Relaxed surfaces of AlMo2B2 (Cmmm)

Miller indices refer to the conventional cell with roughly a = 3.0 Å, b = 11.4 Å, c = 3.1 Å. A slab's termination, or an adsorbate's site, needn't be the most stable one. Unless it was free, the lattice is the bulk crystal's, which may come from another functional.

A (010) slab (6 Al, 12 B and 12 Mo atoms), relaxed in LDA:
30
Lattice="3.0405 0 0 0 6.1995 0 0 0 31.6596" pbc="T T F"
Al 0 0 7.407
Mo 1.52 1.563 8.943
Mo 1.52 4.636 8.943
B 0 3.1 9.648
B 0 0 9.659
B 1.52 0 10.597
B 1.52 3.1 10.648
Mo 0 1.55 11.351
Mo 0 4.649 11.351
Al 1.52 0 12.981
Al 1.52 3.1 12.988
Mo 0 1.55 14.615
Mo 0 4.65 14.615
B 1.52 0 15.347
B 1.52 3.1 15.343
B 0 0 16.316
B 0 3.1 16.313
Mo 1.52 1.55 17.045
Mo 1.52 4.649 17.045
Al 0 0 18.672
Al 0 3.1 18.678
Mo 1.52 1.55 20.309
Mo 1.52 4.65 20.309
B 0 0 21.011
B 0 3.1 21.063
B 1.52 0 22.012
B 1.52 3.1 22.001
Mo 0 1.536 22.716
Mo 0 4.663 22.716
Al 1.52 3.1 24.253

A (010) slab (3 Al, 6 B and 6 Mo atoms), relaxed in LDA with the first 5 atoms held:
15
Lattice="3.0405 0 0 0 3.0998 0 0 0 30.0284" pbc="T T F"
Mo 1.52 1.55 12.983
B 0 0 13.712
B 1.52 0 14.685
Mo 0 1.55 15.414
Al 1.52 0 17.045
Mo 0 1.55 7.369
B 1.52 0 7.998
B 0 0 8.992
Mo 1.52 1.55 9.726
Al 0 0 11.356
Mo 0 1.55 18.685
B 1.52 0 19.395
B 0 0 20.36
Mo 1.52 1.55 21.131
Al 0 0 22.673

A (130) slab (6 Al, 12 B and 12 Mo atoms), relaxed in LDA:
30
Lattice="3.0998 0 0 0 7.2947 0 0 0 28.24" pbc="T T F"
B 0 0.27 7.451
Al 0 3.783 8.128
Mo 1.55 6.07 8.051
Mo 1.55 1.529 8.319
B 0 0.086 9.168
B 0 5.632 9.675
Mo 1.55 4.131 10.392
Al 0 1.918 10.543
Mo 1.55 6.974 10.724
B 0 5.438 11.465
B 0 3.734 12.036
Mo 1.55 2.222 12.765
Al 0 0 12.941
Mo 1.55 5.07 13.097
B 0 3.551 13.832
B 0 1.842 14.408
Mo 1.55 0.324 15.143
Al 0 5.393 15.298
Mo 1.55 3.171 15.475
B 0 1.659 16.203
B 0 7.251 16.775
Mo 1.55 5.715 17.516
Al 0 3.476 17.697
Mo 1.55 1.263 17.848
B 0 7.056 18.565
B 0 5.308 19.072
Mo 1.55 3.865 19.921
Al 0 1.611 20.112
Mo 1.55 6.619 20.189
B 0 5.124 20.789

A (041) slab (6 Al, 12 B and 12 Mo atoms), relaxed in LDA:
30
Lattice="3.0405 0 0 -1.5202 8.417 0 0 0 25.7802" pbc="T T F"
B 0 6.006 7.383
Al 1.52 1.48 7.516
B 1.52 5.345 7.609
Mo 0 3.741 7.687
Mo 1.52 7.611 7.807
B 0 8.385 9.359
Mo 0 6.107 9.625
Mo 0 1.632 9.849
Al 1.52 3.906 9.814
B 1.52 7.712 10.076
B 1.52 2.26 11.464
Mo 0 8.404 11.647
Al 1.52 6.159 11.869
Mo 0 3.893 12.018
B 0 1.601 12.183
B 1.52 4.533 13.598
Mo 1.52 2.241 13.763
Al 1.52 8.392 13.912
Mo 0 6.147 14.133
B 0 3.874 14.316
B 1.52 6.838 15.704
Mo 1.52 4.502 15.931
Al 0 2.228 15.967
Mo 1.52 0.027 16.155
B 0 6.166 16.421
Mo 1.52 6.94 17.973
Mo 1.52 2.393 18.093
B 0 0.789 18.172
Al 0 4.653 18.265
B 1.52 0.128 18.397

A (061) slab (14 Al, 28 B and 28 Mo atoms), relaxed in LDA:
70
Lattice="3.0405 0 0 0 21.8073 0 0 0 25.9095" pbc="T T F"
Al 0 21.607 7.364
B 1.52 6.93 7.802
B 0 17.836 7.842
Mo 0 8.561 7.988
Mo 1.52 19.502 7.958
B 0 6.325 8.131
B 1.52 17.225 8.177
Mo 1.52 4.772 8.552
Mo 0 15.681 8.587
Al 0 2.559 8.69
Al 1.52 13.43 8.701
B 1.52 9.63 9.29
Mo 0 11.313 9.444
B 0 20.51 9.358
Mo 1.52 0.42 9.464
Mo 1.52 7.463 10.005
Mo 0 18.358 10.025
B 0 9.117 10.159
B 1.52 20.007 10.182
Al 0 5.353 10.609
Al 1.52 16.281 10.647
B 1.52 12.347 10.821
B 0 1.434 10.871
Mo 1.52 3.142 11.04
Mo 0 14.077 11.036
Mo 1.52 10.115 11.52
B 0 11.839 11.642
Mo 0 21.02 11.556
B 1.52 0.929 11.709
Al 0 7.936 12.178
Al 1.52 18.84 12.205
B 0 4.047 12.543
B 1.52 14.961 12.552
Mo 1.52 5.743 12.789
Mo 0 16.653 12.826
Mo 0 1.859 13.121
Mo 1.52 12.756 13.084
B 1.52 3.555 13.366
B 0 14.448 13.358
Al 0 10.57 13.704
Al 1.52 21.474 13.731
B 0 6.673 14.2
B 1.52 17.57 14.267
Mo 1.52 8.389 14.354
Mo 0 19.294 14.39
Mo 0 4.46 14.87
Mo 1.52 15.332 14.874
B 1.52 6.168 15.038
B 0 17.062 15.089
Al 1.52 2.249 15.3
Al 0 13.128 15.263
B 0 9.402 15.728
B 1.52 20.292 15.75
Mo 0 0.139 15.905
Mo 1.52 11.051 15.885
Mo 0 7.182 16.446
Mo 1.52 18.096 16.465
B 1.52 8.899 16.552
B 0 19.779 16.619
Al 1.52 5.043 17.219
Al 0 15.979 17.208
Mo 1.52 13.728 17.323
Mo 0 2.83 17.357
B 0 12.184 17.732
B 1.52 1.277 17.778
Mo 1.52 20.848 17.921
Mo 0 9.907 17.952
B 0 0.672 18.107
B 1.52 11.573 18.068
Al 1.52 7.802 18.546
